Relaxed crystal structures

Al4Sb2O9 (Pbam), relaxed in r2SCAN:
{"group": "Pbam", "cell": {"a": 7.791, "b": 7.942, "c": 5.677}, "sites": [["Sb", "4g", 0.1835, 0.1682, 0], ["Al", "4f", 0.5, 0, 0.2611], ["Al", "4h", 0.3489, 0.34, 0.5], ["O", "2b", 0, 0, 0.5], ["O", "8i", 0.3644, 0.2031, 0.2486], ["O", "4h", 0.1333, 0.4079, 0.5], ["O", "4g", 0.1391, 0.4242, 0]]}

Ga2Al4O9 (C2/c), relaxed in r2SCAN:
{"group": "C2/c", "cell": {"a": 8.369, "b": 14.539, "c": 5.197, "beta": 122.5}, "sites": [["Ga", "8f", 0.1058, 0.249, 0.0672], ["Al", "8f", 0.1, 0.5817, 0.0552], ["Al", "8f", 0.1033, 0.9192, 0.0556], ["O", "4e", 0, 0.3556, 0.75], ["O", "4e", 0, 0.6802, 0.75], ["O", "4e", 0, 0.0193, 0.75], ["O", "8f", 0.1507, 0.1952, 0.7429], ["O", "8f", 0.1525, 0.5314, 0.7495], ["O", "8f", 0.1547, 0.8706, 0.7562]]}

Al4O2(BO4)(BO3) (Cmc21), relaxed in r2SCAN:
{"group": "Cmc2_1", "cell": {"a": 5.586, "b": 15.223, "c": 7.079}, "sites": [["Al", "8b", 0.258, 0.1203, 0], ["Al", "4a", 0, 0.7458, 0.3247], ["Al", "4a", 0, 0.5614, 0.3424], ["B", "4a", 0, 0.0163, 0.2872], ["B", "4a", 0, 0.7094, 0.6732], ["O", "8b", 0.2089, 0.0547, 0.2316], ["O", "8b", 0.2839, 0.1982, 0.7883], ["O", "4a", 0, 0.199, 0.0685], ["O", "4a", 0, 0.67, 0.1391], ["O", "4a", 0, 0.0576, 0.8958], ["O", "4a", 0, 0.5454, 0.932], ["O", "4a", 0, 0.6534, 0.4981]]}

Ga2Al4O9 (C2/c), relaxed in r2SCAN:
{"group": "C2/c", "cell": {"a": 25.218, "b": 4.824, "c": 5.185, "beta": 122.28}, "sites": [["Ga", "8f", 0.0381, 0.2504, 0.0708], ["Al", "8f", 0.136, 0.7523, 0.4506], ["Al", "8f", 0.2017, 0.7475, 0.0586], ["O", "4e", 0, 0.5559, 0.75], ["O", "8f", 0.1682, 0.055, 0.751], ["O", "8f", 0.0549, 0.105, 0.7574], ["O", "8f", 0.1208, 0.5898, 0.7581], ["O", "8f", 0.219, 0.5982, 0.7513]]}
